Relaxed point defects in CdIn4SSb4 (Cm)

Each is one defect in a periodic cell, named by the atoms that it adds and removes. Nearby atoms may have rearranged, and its site needn't be the most stable one. Unless it was free, the lattice is the bulk crystal's, which may come from another functional.

One S vacancy (Cd5In20S4Sb20, charge -2), relaxed in r2SCAN+rVV10:
49
Lattice="5.4698 0 -9.5849 9.4835 0 9.5327 7.4766 -11.403 -0.0261" pbc="T T T"
Cd 12.952 -11.386 -9.415
In 8.627 -2.237 -7.732
Sb 9.495 -4.504 -6.261
In 12.318 -9.171 -5.924
Sb 12.999 -6.893 -4.429
Sb 5.503 -0.087 -4.441
In 8.199 -9.137 -3.876
In 8.226 -4.519 -3.702
In 8.257 -0.067 -3.723
Sb 16.341 -9.112 -2.356
Sb 8.861 -11.374 -2.271
Sb 8.862 -6.888 -2.295
Sb 8.728 -2.275 -2.022
In 11.666 -6.94 -1.907
In 11.544 -2.282 -1.895
In 4.173 -0.016 -1.916
Sb 19.687 -11.37 -0.457
Sb 12.505 -9.205 -0.398
Sb 12.25 -4.589 -0.448
Sb 4.788 -2.344 -0.437
Cd 14.995 -4.508 0.108
Cd 7.506 -6.868 0.165
Cd 15.328 -9.17 0.32
Cd 7.447 -2.171 0.596
In 17.45 -10.854 1.331
S 15.718 -6.707 1.413
S 15.55 -2.245 1.447
S 8.209 -9.13 1.456
S 8.106 -4.633 1.528
In 18.279 -6.829 1.816
In 10.778 -9.168 1.85
In 10.676 -4.444 1.89
In 7.014 -0.441 2.941
Sb 11.251 -1.914 3.017
Sb 19.01 -9.192 3.153
Sb 11.547 -6.798 3.202
Sb 4.094 -0.045 3.337
In 14.379 -6.938 3.62
In 14.062 -2.288 3.582
In 6.844 -4.537 3.794
Sb 14.999 -9.441 4.763
Sb 14.956 -4.57 5.063
Sb 7.433 -2.191 5.215
In 10.301 -6.831 5.73
In 10.227 -2.213 5.664
Sb 10.836 -4.5 7.207
In 13.68 -9.263 7.329
In 13.607 -4.616 7.555
Sb 14.281 -6.95 8.97

One S vacancy (Cd5In20S4Sb20, charge -1, atomic moments summing to 0.5 μB), loosely relaxed in r2SCAN+rVV10:
49
Lattice="5.4698 0 -9.5849 9.4835 0 9.5327 7.4766 -11.403 -0.0261" pbc="T T T"
Cd 12.97 -11.387 -9.4
In 8.631 -2.248 -7.718
Sb 9.492 -4.518 -6.263
In 12.304 -9.168 -5.94
Sb 12.985 -6.893 -4.437
Sb 5.498 -0.067 -4.445
In 8.214 -9.144 -3.868
In 8.224 -4.539 -3.711
In 8.252 -0.074 -3.714
Sb 8.848 -11.386 -2.269
Sb 16.38 -9.135 -2.346
Sb 8.857 -6.893 -2.293
Sb 8.74 -2.287 -2.046
In 11.644 -11.4 -1.947
In 11.654 -6.922 -1.918
In 11.554 -2.269 -1.935
Sb 19.7 -11.384 -0.473
Sb 12.247 -4.576 -0.466
Sb 12.487 -9.187 -0.409
Sb 4.78 -2.316 -0.434
Cd 14.984 -4.53 0.114
Cd 7.513 -6.851 0.169
Cd 15.312 -9.181 0.291
Cd 7.449 -2.15 0.548
In 17.508 -11.035 1.406
S 15.698 -6.751 1.424
S 15.561 -2.252 1.435
S 8.198 -9.126 1.451
S 8.11 -4.594 1.505
In 10.766 -9.153 1.841
In 18.258 -6.829 1.811
In 10.676 -4.462 1.874
Sb 11.279 -1.964 3.048
In 6.99 -0.318 2.987
Sb 18.972 -9.196 3.14
Sb 11.531 -6.802 3.217
Sb 4.071 -0.03 3.329
In 14.359 -6.919 3.632
In 14.098 -2.279 3.579
In 6.841 -4.547 3.763
Sb 15.001 -9.396 4.806
Sb 14.958 -4.559 5.065
Sb 7.446 -2.191 5.152
In 10.227 -2.23 5.68
In 10.284 -6.839 5.755
Sb 10.842 -4.508 7.226
In 13.715 -9.236 7.371
In 13.62 -4.607 7.558
Sb 14.289 -6.925 8.99

One Sb vacancy (Cd5In20S5Sb19, charge +3), relaxed in r2SCAN+rVV10:
49
Lattice="5.4698 0 -9.5849 9.4835 0 9.5327 7.4766 -11.403 -0.0261" pbc="T T T"
S 6.14 -2.246 -8.097
In 8.712 -2.353 -7.759
Sb 9.471 -4.594 -6.29
In 12.31 -9.152 -5.913
In 4.835 -2.251 -5.883
Sb 13.005 -6.853 -4.497
Sb 5.531 -4.552 -4.465
Sb 5.475 -0.001 -4.396
In 15.708 -11.398 -3.87
In 8.259 -9.035 -3.798
In 15.717 -6.883 -3.773
In 8.246 -4.515 -3.752
Sb 8.89 -6.801 -2.286
In 11.484 -2.743 -2.311
Sb 16.269 -9.201 -2.249
Sb 8.806 -2.2 -2.228
In 11.542 -11.4 -1.98
In 11.658 -6.869 -2.026
In 4.187 -4.532 -1.993
Sb 12.274 -9.135 -0.51
Sb 12.326 -4.604 -0.468
Sb 4.796 -2.265 -0.484
Sb 4.847 -6.8 -0.43
Cd 7.574 -6.892 0.14
Cd 15.048 -4.497 0.122
Cd 8.101 -11.389 0.246
Cd 14.958 -9.087 0.22
Cd 7.478 -2.297 0.235
S 15.584 -6.786 1.363
S 8.108 -4.589 1.385
S 15.553 -11.386 1.462
S 8.152 -9.132 1.457
In 18.093 -6.79 1.725
In 10.618 -4.624 1.741
In 10.728 -9.052 1.803
In 10.407 -0.009 2.381
Sb 18.988 -9.033 3.169
Sb 11.515 -2.388 3.2
Sb 3.912 -0.002 3.204
Sb 11.479 -6.809 3.275
In 14.136 -11.401 3.635
In 14.287 -6.792 3.567
In 6.81 -4.609 3.584
Sb 15.023 -9.109 4.988
Sb 7.547 -2.296 5.01
In 10.262 -2.377 5.765
Sb 10.772 -0.006 7.162
In 13.488 -8.667 7.261
Sb 10.901 -4.607 7.286

One Sb vacancy (Cd5In20S5Sb19, charge -3), relaxed in r2SCAN+rVV10:
49
Lattice="5.4698 0 -9.5849 9.4835 0 9.5327 7.4766 -11.403 -0.0261" pbc="T T T"
In 8.684 -2.202 -7.774
Sb 9.454 -4.53 -6.32
In 5.298 -1.58 -5.817
In 12.45 -9.827 -5.717
Sb 12.909 -7.075 -4.557
In 8.284 -9.158 -3.884
In 15.619 -6.903 -3.773
In 8.13 -4.568 -3.779
In 7.317 -0.139 -3.615
Sb 9.189 -11.39 -2.43
Sb 16.192 -9.283 -2.356
In 12.117 -11.301 -2.313
Sb 8.822 -6.874 -2.312
Sb 8.79 -2.25 -2.302
In 11.622 -6.871 -2.034
In 4.165 -4.484 -1.991
In 11.589 -2.206 -2.034
Sb 19.805 -11.38 -0.516
Sb 12.216 -4.54 -0.549
Sb 4.818 -2.176 -0.485
Sb 12.293 -9.13 -0.446
Cd 7.685 -11.363 -0.029
Cd 14.954 -4.525 0.094
Cd 15.021 -9.073 0.188
Cd 7.487 -6.918 0.163
Cd 7.522 -2.37 0.202
S 15.671 -2.242 1.232
S 8.128 -9.155 1.417
S 15.584 -6.768 1.454
S 8.171 -4.608 1.5
S 8.076 -0.014 1.517
In 10.644 -9.205 1.819
In 18.159 -6.846 1.788
In 10.757 -4.536 1.862
In 10.674 -0.033 1.878
Sb 19.07 -9.123 3.162
Sb 11.748 -2.252 3.25
Sb 11.445 -6.888 3.267
Sb 3.683 -0.007 3.537
In 14.107 -11.394 3.678
In 14.267 -6.743 3.7
In 6.814 -4.653 3.732
Sb 14.897 -4.322 4.989
Sb 14.968 -9.113 5.088
Sb 7.543 -2.267 5.093
In 10.345 -2.257 5.691
Sb 10.849 -4.577 7.226
In 13.53 -9.158 7.537
Sb 14.225 -6.829 9.012

One Sb vacancy (Cd5In20S5Sb19, charge +1), relaxed in r2SCAN+rVV10:
49
Lattice="5.4698 0 -9.5849 9.4835 0 9.5327 7.4766 -11.403 -0.0261" pbc="T T T"
Cd 12.696 -11.384 -8.975
S 6.176 -2.251 -8.152
Sb 9.516 -4.53 -6.345
In 12.279 -9.103 -5.953
Sb 12.959 -6.826 -4.443
Sb 5.423 -0.005 -4.44
In 8.247 -4.691 -3.819
In 8.18 -0.001 -3.684
In 8.505 -9.653 -3.605
In 10.991 -11.365 -2.314
Sb 16.341 -9.053 -2.325
Sb 8.83 -7.049 -2.323
Sb 8.86 -2.369 -2.313
In 11.65 -2.342 -2.037
In 11.575 -6.847 -1.93
In 4.131 -4.512 -1.927
Sb 4.683 -2.06 -0.66
Sb 19.708 -11.38 -0.641
Sb 12.136 -9.279 -0.641
Sb 4.816 -6.808 -0.461
Sb 12.269 -4.561 -0.424
Cd 14.921 -9.199 0.073
Cd 7.544 -6.792 0.146
Cd 15.022 -4.595 0.082
Cd 7.463 -2.172 0.094
S 15.588 -11.384 1.425
S 8.163 -9.11 1.425
S 15.61 -6.88 1.371
S 8.132 -4.494 1.412
In 18.167 -11.373 1.717
In 10.734 -9.153 1.782
In 18.16 -6.853 1.8
In 3.282 -2.247 1.769
In 10.664 -4.571 1.871
Sb 18.95 -9.155 3.246
Sb 11.544 -6.875 3.24
Sb 11.525 -2.227 3.207
Sb 3.935 -0.006 3.345
In 14.392 -6.914 3.635
In 14.342 -2.316 3.597
In 14.238 -11.401 3.664
In 6.88 -4.53 3.659
Sb 15.186 -9.218 5.134
Sb 14.983 -4.601 5.102
Sb 7.663 -2.219 5.143
In 10.237 -6.747 5.746
In 10.466 -1.878 5.827
Sb 10.857 -4.374 7.207
In 13.664 -9.03 7.493

One Sb vacancy (Cd5In20S5Sb19, charge -1), relaxed in r2SCAN+rVV10:
49
Lattice="5.4698 0 -9.5849 9.4835 0 9.5327 7.4766 -11.403 -0.0261" pbc="T T T"
S 6.148 -2.182 -8.151
In 8.682 -2.188 -7.678
Sb 9.48 -4.544 -6.294
In 12.339 -9.797 -6.077
In 12.301 -4.794 -5.863
In 4.881 -1.478 -5.947
Sb 12.937 -7.266 -4.533
Sb 5.463 -4.126 -4.542
In 8.289 -9.174 -3.854
In 15.645 -6.922 -3.766
In 8.172 -4.523 -3.764
In 7.49 -0.063 -3.437
Sb 1.769 -0.018 -2.431
Sb 16.271 -9.207 -2.252
Sb 8.81 -6.864 -2.336
Sb 8.816 -2.266 -2.216
In 4.708 -0.056 -2.217
In 11.601 -6.947 -2.015
In 4.13 -4.471 -2.03
In 11.605 -2.231 -2.019
Sb 12.26 -4.586 -0.588
Sb 19.845 -11.394 -0.534
Sb 12.294 -9.2 -0.459
Sb 4.792 -2.259 -0.4
Cd 7.72 -11.389 -0.069
Cd 7.503 -6.853 0.142
Cd 14.972 -4.472 0.139
Cd 14.995 -9.019 0.236
Cd 7.505 -2.381 0.258
S 8.191 -9.136 1.33
S 15.502 -11.401 1.481
S 15.615 -6.728 1.472
S 8.195 -4.638 1.517
In 18.192 -6.792 1.735
In 18.086 -11.395 1.757
In 10.7 -9.232 1.846
In 10.776 -4.623 1.796
Sb 18.978 -9.117 3.128
Sb 11.566 -2.243 3.173
Sb 11.501 -6.889 3.279
Sb 3.678 -0.003 3.618
In 14.305 -6.62 3.699
In 6.639 -0.008 3.728
Sb 14.99 -9.066 5.053
Sb 7.504 -2.355 5.089
In 10.289 -2.252 5.691
Sb 10.809 -4.562 7.232
In 13.612 -9.159 7.526
Sb 14.258 -6.81 8.969

One Sb vacancy (Cd5In20S5Sb19, charge -2, atomic moments summing to 0.6 μB), relaxed in r2SCAN+rVV10:
49
Lattice="5.4698 0 -9.5849 9.4835 0 9.5327 7.4766 -11.403 -0.0261" pbc="T T T"
S 6.155 -2.218 -8.222
In 8.665 -2.202 -7.716
Sb 9.473 -4.542 -6.305
In 12.468 -9.835 -5.918
In 5.006 -1.569 -5.886
Sb 12.924 -7.171 -4.546
Sb 5.451 -4.232 -4.536
In 8.296 -9.161 -3.885
In 15.628 -6.893 -3.766
In 8.167 -4.534 -3.766
In 7.408 -0.028 -3.499
Sb 1.753 0 -2.431
Sb 16.256 -9.208 -2.285
Sb 8.814 -6.868 -2.327
Sb 8.793 -2.23 -2.269
In 4.682 -0.002 -2.219
In 11.609 -6.917 -2.027
In 4.149 -4.482 -2.01
In 11.588 -2.216 -2.023
Sb 12.234 -4.568 -0.575
Sb 19.829 -11.392 -0.52
Sb 12.298 -9.166 -0.448
Sb 4.807 -2.235 -0.422
Cd 7.709 -11.381 -0.061
Cd 7.488 -6.879 0.146
Cd 14.959 -4.504 0.119
Cd 15.008 -9.029 0.22
Cd 7.523 -2.372 0.226
S 8.173 -9.144 1.344
S 15.521 -11.4 1.489
S 15.608 -6.743 1.47
S 8.166 -4.629 1.498
In 10.676 -9.211 1.836
In 18.185 -6.833 1.771
In 10.744 -4.597 1.808
In 10.632 -0.003 1.83
Sb 19.063 -9.131 3.146
Sb 11.609 -2.267 3.186
Sb 11.474 -6.883 3.277
Sb 3.657 -0.004 3.581
In 14.289 -6.684 3.706
In 6.825 -4.724 3.732
In 6.621 -0.007 3.718
Sb 14.984 -9.099 5.058
Sb 7.517 -2.31 5.095
In 10.313 -2.252 5.684
Sb 10.83 -4.557 7.235
In 13.595 -9.163 7.529
Sb 14.239 -6.823 8.991

One In vacancy (Cd5In19S5Sb20, charge -3), relaxed in r2SCAN+rVV10:
49
Lattice="5.4698 0 -9.5849 9.4835 0 9.5327 7.4766 -11.403 -0.0261" pbc="T T T"
Cd 12.983 -11.402 -9.427
In 8.669 -2.167 -7.657
Sb 9.484 -4.55 -6.338
In 12.244 -9.097 -5.928
Sb 13.017 -11.399 -4.481
Sb 12.965 -6.783 -4.484
In 15.809 -11.401 -3.943
In 8.251 -4.543 -3.784
Sb 16.339 -9.146 -2.313
Sb 8.819 -6.866 -2.296
Sb 8.842 -2.253 -2.281
Sb 1.387 -0.002 -2.268
In 11.662 -2.259 -2.14
In 11.607 -6.874 -1.983
In 4.11 -4.524 -1.966
In 4.165 -0.001 -1.963
Sb 19.762 -11.396 -0.566
Sb 4.777 -6.856 -0.504
Sb 12.253 -4.532 -0.537
Sb 12.283 -9.134 -0.45
Sb 4.795 -2.279 -0.423
Cd 15.037 -9.268 0.18
Cd 7.501 -6.788 0.184
Cd 14.979 -4.615 0.151
Cd 7.548 -2.145 0.216
S 15.616 -6.869 1.444
S 15.588 -2.289 1.433
S 8.12 -9.094 1.454
S 8.14 -4.513 1.47
S 8.19 -0.004 1.52
In 10.67 -0.008 1.731
In 18.173 -6.865 1.789
In 10.702 -4.557 1.811
In 10.688 -9.276 1.904
Sb 11.502 -6.879 3.214
Sb 18.917 -9.153 3.251
Sb 11.436 -2.262 3.278
Sb 4.37 -0.027 3.295
In 14.248 -2.299 3.643
In 14.336 -7.034 3.738
In 6.853 -4.359 3.755
Sb 14.869 -9.562 4.878
Sb 7.339 -1.819 4.893
Sb 14.98 -4.611 5.083
In 17.511 -9.138 5.759
In 10.254 -6.86 5.764
In 9.997 -2.244 5.767
Sb 10.804 -4.527 7.245
In 13.69 -9.121 7.411

One interstitial S atom (Cd5In20S6Sb20, charge -2), loosely relaxed in r2SCAN+rVV10:
51
Lattice="5.4698 0 -9.5849 9.4835 0 9.5327 7.4766 -11.403 -0.0261" pbc="T T T"
Cd 12.927 -11.289 -9.364
S 6.128 -2.052 -8.001
In 8.688 -2.328 -7.678
Sb 9.417 -4.731 -6.403
Sb 9.906 -9.12 -6.25
In 12.577 -9.094 -5.728
Sb 13.068 -6.752 -4.345
Sb 5.552 -0.062 -4.325
In 8.367 -9.116 -3.903
In 8.256 -4.585 -3.848
In 8.281 -0.064 -3.744
Sb 16.375 -9.15 -2.36
Sb 8.762 -11.38 -2.271
Sb 8.805 -6.861 -2.277
Sb 8.809 -2.366 -2.268
In 11.559 -2.247 -1.958
In 11.579 -6.816 -1.944
In 4.056 -0.028 -1.925
Sb 19.701 -11.35 -0.511
Sb 12.257 -9.136 -0.505
Sb 12.204 -4.51 -0.463
Sb 4.712 -2.329 -0.454
Cd 14.945 -9.298 0.03
Cd 7.392 -2.73 0.133
Cd 7.471 -6.967 0.192
Cd 14.891 -4.135 0.155
S 15.538 -6.23 1.376
S 8.032 -0.64 1.368
S 8.247 -9.114 1.536
S 8.125 -4.781 1.538
In 17.994 -11.145 1.717
In 18.005 -7.112 1.721
In 10.794 -9.11 1.873
S 16.452 -9.141 1.942
In 10.678 -4.504 1.88
Sb 11.407 -2.11 3.172
Sb 11.527 -6.789 3.29
Sb 4.041 -0.034 3.305
In 14.362 -6.754 3.514
In 6.878 -0.06 3.521
In 6.723 -4.569 3.706
In 14.194 -2.264 3.688
Sb 15.073 -9.121 4.933
Sb 14.955 -4.549 5.148
Sb 7.462 -2.279 5.154
In 10.231 -2.255 5.726
In 10.32 -6.797 5.847
Sb 10.802 -4.479 7.31
In 13.706 -9.127 7.417
In 13.554 -4.598 7.604
Sb 14.235 -6.907 9.064

One interstitial Sb atom (Cd5In20S5Sb21, charge +1), loosely relaxed in r2SCAN+rVV10:
51
Lattice="5.4698 0 -9.5849 9.4835 0 9.5327 7.4766 -11.403 -0.0261" pbc="T T T"
In 8.684 -2.271 -7.758
Sb 9.562 -4.607 -6.502
In 4.858 -2.302 -5.824
In 12.112 -9.26 -5.656
Sb 13.049 -6.854 -4.471
Sb 5.585 -0.092 -4.317
In 8.306 -4.542 -4.013
In 15.806 -11.384 -3.801
Sb 8.94 -6.776 -2.497
Sb 8.813 -2.332 -2.367
Sb 16.225 -9.121 -2.243
Sb 1.348 -0.048 -2.17
In 18.972 -9.347 -2.054
In 11.679 -6.835 -2.029
In 11.553 -2.336 -1.961
In 4.266 -4.556 -1.949
In 4.114 -0.042 -1.939
Sb 12.214 -9.129 -0.52
Sb 12.335 -4.586 -0.503
Sb 4.823 -2.275 -0.439
Sb 12.196 -0.095 -0.422
Cd 8.229 -5.775 -0.108
Cd 7.527 -1.952 0.084
Cd 14.898 -9.053 0.218
Cd 15.037 -4.595 0.153
Cd 14.899 -0.242 0.158
S 15.615 -11.257 1.458
Sb 6.626 -7.312 1.473
S 15.53 -6.833 1.477
S 15.622 -2.375 1.484
S 8.011 -9.471 1.603
S 8.384 -3.893 1.602
In 10.598 -9.118 1.748
In 18.07 -6.969 1.782
In 18.14 -11.384 1.878
In 10.893 -4.411 1.871
Sb 11.458 -11.376 3.212
Sb 11.371 -6.833 3.202
Sb 18.799 -9.16 3.424
Sb 11.57 -2.19 3.367
In 14.157 -6.878 3.638
In 6.891 -4.535 3.643
In 6.782 -0.055 3.652
Sb 14.858 -9.164 5.098
Sb 15.017 -4.639 5.073
Sb 7.504 -2.289 5.191
In 10.298 -6.845 5.802
In 10.252 -2.32 5.848
In 17.518 -9.192 5.928
Sb 10.958 -4.602 7.324
Sb 14.136 -7.029 8.985

One interstitial Sb atom (Cd5In20S5Sb21, charge +3), loosely relaxed in r2SCAN+rVV10:
51
Lattice="5.4698 0 -9.5849 9.4835 0 9.5327 7.4766 -11.403 -0.0261" pbc="T T T"
Cd 5.624 -0.02 -9.362
S 6.183 -2.299 -8.142
In 8.738 -2.286 -7.762
Sb 9.479 -4.574 -6.282
In 12.286 -9.149 -5.946
Sb 12.995 -6.848 -4.456
Sb 5.587 -0.009 -4.451
In 7.814 -4.569 -3.882
In 8.328 -9.081 -3.805
In 8.341 -0.02 -3.819
Sb 10.854 -4.597 -3.194
Sb 8.854 -11.379 -2.301
Sb 16.342 -9.146 -2.313
Sb 8.893 -6.768 -2.278
Sb 8.926 -2.363 -2.309
In 4.131 -0.068 -2.046
In 4.101 -4.533 -1.91
In 11.804 -7.166 -1.795
In 11.813 -1.941 -1.836
Sb 4.865 -6.815 -0.518
Sb 12.302 -4.532 -0.519
Sb 4.855 -2.277 -0.48
Sb 19.846 -11.128 -0.371
Sb 12.377 -9.392 -0.338
Cd 15.08 -4.564 0.13
Cd 15.116 -9.085 0.175
Cd 7.542 -6.859 0.212
Cd 7.56 -2.265 0.164
S 8.162 -9.103 1.44
S 15.668 -6.801 1.395
S 8.186 -4.548 1.355
S 8.149 -0.002 1.428
In 18.235 -6.858 1.747
In 18.123 -11.394 1.815
In 10.69 -4.571 1.791
In 10.66 -9.154 1.859
Sb 18.979 -9.125 3.203
Sb 11.464 -6.861 3.194
Sb 11.491 -2.274 3.177
Sb 4.056 -0.021 3.257
In 14.268 -6.924 3.538
In 6.896 -4.568 3.513
In 14.29 -2.191 3.542
In 14.323 -11.398 3.619
Sb 14.647 -4.559 5.002
Sb 15.067 -9.115 5.066
Sb 7.54 -2.298 5.12
In 10.312 -2.271 5.745
In 10.302 -6.846 5.775
Sb 10.843 -4.552 7.258
In 13.63 -9.031 7.48

One interstitial Sb atom (Cd5In20S5Sb21, charge -1), loosely relaxed in r2SCAN+rVV10:
51
Lattice="5.4698 0 -9.5849 9.4835 0 9.5327 7.4766 -11.403 -0.0261" pbc="T T T"
Cd 12.898 -11.228 -9.53
S 6.167 -1.888 -8.066
In 8.935 -6.634 -7.924
In 8.704 -2.336 -7.834
Sb 9.701 -4.475 -6.306
In 12.128 -9.152 -6.003
Sb 12.922 -11.388 -4.497
Sb 12.759 -6.887 -4.455
In 8.221 -0.058 -3.979
In 8.22 -9.071 -3.873
In 8.165 -4.622 -3.939
In 15.392 -6.941 -3.542
Sb 8.845 -11.341 -2.352
Sb 16.263 -9.317 -2.352
Sb 8.695 -2.336 -2.413
Sb 8.774 -6.817 -2.317
In 11.604 -11.387 -1.99
In 11.445 -2.415 -1.994
In 11.515 -6.878 -1.933
Sb 4.739 -2.367 -0.599
Sb 12.196 -0.077 -0.595
Sb 12.304 -9.141 -0.454
Sb 12.342 -4.586 -0.473
Cd 15.082 -3.947 0.006
Cd 7.475 -6.84 0.142
Cd 7.441 -2.516 0.084
Cd 15.24 -9.728 0.225
Sb 14.547 -7.152 0.776
S 8.057 -9.068 1.415
S 8.175 -4.637 1.438
S 8.175 -0.447 1.554
In 10.621 -9.071 1.793
S 16.243 -5.48 1.77
In 10.737 -4.649 1.833
In 10.725 -0.048 1.763
Sb 18.81 -9.042 3.055
Sb 4.017 -0.016 3.12
Sb 11.513 -2.303 3.198
In 13.885 -7.042 3.468
Sb 11.099 -6.894 3.481
In 14.299 -2.306 3.63
In 6.976 -4.494 3.71
In 6.776 -0.054 3.702
Sb 14.92 -4.742 4.85
Sb 14.951 -9.118 5.03
Sb 7.544 -2.261 5.227
In 10.297 -2.237 5.72
Sb 10.811 -4.547 7.187
In 13.603 -4.593 7.33
In 13.561 -9.205 7.467
Sb 14.314 -6.869 8.837

One interstitial Sb atom (Cd5In20S5Sb21, charge -3), loosely relaxed in r2SCAN+rVV10:
51
Lattice="5.4698 0 -9.5849 9.4835 0 9.5327 7.4766 -11.403 -0.0261" pbc="T T T"
S 6.147 -2.297 -8.085
In 8.702 -2.28 -7.624
In 12.044 -8.339 -6.674
In 12.197 -5.497 -6.397
Sb 9.422 -4.668 -6.343
Sb 5.32 -0.136 -4.505
Sb 12.57 -8.637 -3.936
In 9.646 -9.04 -3.797
In 8.235 -4.624 -3.794
Sb 13.005 -5.685 -3.683
In 8.007 -0.108 -3.743
In 15.616 -6.758 -3.628
Sb 16.27 -9.186 -2.352
Sb 8.786 -2.338 -2.259
Sb 8.731 -6.882 -2.229
In 11.589 -2.301 -2.205
In 4.054 -0.269 -1.961
In 4.246 -4.52 -1.949
In 11.424 -6.72 -1.452
Sb 12.235 -0.049 -0.636
Sb 12.174 -9.271 -0.454
Sb 12.245 -4.321 -0.275
Sb 4.862 -2.345 -0.309
Cd 14.915 -9.14 0.094
Cd 14.997 -4.545 0.101
Cd 14.939 -0.125 0.096
Cd 7.304 -6.887 0.186
Cd 7.569 -2.194 0.257
S 8.218 -9.294 1.195
S 8.189 -4.514 1.277
S 15.341 -6.839 1.414
S 15.552 -11.351 1.458
In 10.619 -0.119 1.643
In 17.877 -6.833 1.709
In 10.672 -9.28 1.891
In 10.63 -4.533 1.965
Sb 18.801 -9.174 2.935
Sb 11.266 -6.914 3.335
Sb 11.375 -2.238 3.335
Sb 4.047 -0.037 3.459
In 14.197 -2.433 3.609
In 14.104 -7.051 3.727
In 14.39 -11.336 3.845
Sb 7.334 -2.531 4.824
Sb 15.396 -9.08 5.148
Sb 14.964 -4.697 5.06
In 9.979 -2.232 5.798
Sb 18.246 -11.346 7.171
In 13.623 -9.156 7.35
Sb 10.981 -4.42 7.31
Sb 14.077 -6.906 9.01

One interstitial Sb atom (Cd5In20S5Sb21, charge +2, atomic moments summing to 0.5 μB), loosely relaxed in r2SCAN+rVV10:
51
Lattice="5.4698 0 -9.5849 9.4835 0 9.5327 7.4766 -11.403 -0.0261" pbc="T T T"
S 6.183 -2.241 -8.18
Sb 9.377 -4.563 -6.39
In 12.322 -9.154 -5.955
In 12.186 -4.578 -5.818
Sb 5.604 -0.026 -4.49
Sb 13.011 -6.905 -4.444
In 7.831 -4.608 -3.991
In 8.362 -0.023 -3.88
In 8.316 -9.104 -3.828
Sb 10.558 -4.503 -2.837
Sb 8.913 -11.377 -2.312
Sb 16.346 -9.154 -2.349
Sb 8.872 -6.821 -2.228
Sb 8.89 -2.295 -2.221
In 4.201 -0.043 -2.052
In 11.821 -7.157 -1.852
In 11.924 -1.968 -1.845
Sb 4.87 -6.851 -0.552
Sb 4.893 -2.3 -0.553
Sb 19.876 -11.132 -0.386
Sb 12.33 -4.57 -0.442
Sb 12.373 -9.372 -0.333
Cd 15.102 -9.144 0.138
Cd 7.651 -11.356 0.162
Cd 15.108 -4.538 0.16
Cd 7.53 -6.768 0.257
Cd 7.551 -2.35 0.27
S 15.653 -6.838 1.348
S 8.174 -9.065 1.426
S 8.199 -0.016 1.4
S 8.118 -4.55 1.548
In 18.208 -6.857 1.671
In 3.27 -2.271 1.715
In 18.18 -11.366 1.823
In 10.655 -4.549 1.819
In 10.671 -9.145 1.868
Sb 19.004 -9.078 3.19
Sb 11.475 -6.844 3.201
Sb 11.511 -2.262 3.193
Sb 4.098 -0.046 3.198
In 14.276 -6.931 3.502
In 14.308 -2.217 3.518
In 14.37 -11.398 3.578
Sb 15.067 -9.121 5.037
Sb 14.651 -4.582 4.974
Sb 7.575 -2.249 5.12
In 10.327 -2.261 5.746
In 10.284 -6.851 5.756
Sb 10.829 -4.559 7.253
In 13.633 -9.074 7.453
In 13.573 -4.571 7.59

One interstitial Sb atom (Cd5In20S5Sb21, charge -2, atomic moments summing to 0.5 μB), loosely relaxed in r2SCAN+rVV10:
51
Lattice="5.4698 0 -9.5849 9.4835 0 9.5327 7.4766 -11.403 -0.0261" pbc="T T T"
S 6.137 -2.246 -8.068
In 8.685 -2.279 -7.605
In 11.92 -8.404 -6.821
In 12.104 -5.601 -6.523
Sb 9.399 -4.658 -6.331
Sb 5.445 -0.175 -4.283
Sb 12.374 -8.773 -4.105
In 9.431 -9.079 -3.852
Sb 13.031 -5.786 -3.857
In 8.202 -4.577 -3.797
In 8.166 -0.067 -3.681
In 15.668 -6.766 -3.628
Sb 8.795 -11.375 -2.329
Sb 16.308 -9.147 -2.285
Sb 8.792 -6.84 -2.28
Sb 8.837 -2.346 -2.232
In 11.631 -2.301 -2.128
In 4.233 -4.509 -1.961
In 4.06 -0.217 -1.812
In 11.482 -6.631 -1.546
Sb 12.225 -0.025 -0.608
Sb 12.19 -9.166 -0.473
Sb 4.843 -2.373 -0.277
Sb 12.265 -4.319 -0.23
Cd 14.915 -9.139 0.143
Cd 7.37 -6.892 0.11
Cd 15.001 -4.517 0.146
Cd 14.925 -0.1 0.095
Cd 7.552 -2.251 0.246
S 8.235 -9.271 1.169
S 8.209 -4.547 1.312
S 15.349 -6.817 1.413
S 15.486 -11.399 1.455
In 10.545 -0.137 1.616
In 17.881 -6.793 1.656
In 10.696 -9.226 1.878
In 10.651 -4.544 2.006
Sb 18.689 -9.178 2.873
Sb 11.348 -2.206 3.342
Sb 11.329 -6.91 3.359
Sb 4.043 -0.018 3.432
In 14.16 -2.313 3.589
In 14.168 -7.027 3.739
In 6.892 -0.019 3.875
Sb 7.38 -2.627 4.935
Sb 14.942 -4.606 5.038
Sb 15.398 -9.132 5.142
In 10.027 -2.259 5.843
In 13.653 -9.144 7.364
Sb 10.969 -4.45 7.352
Sb 14.13 -6.886 8.986
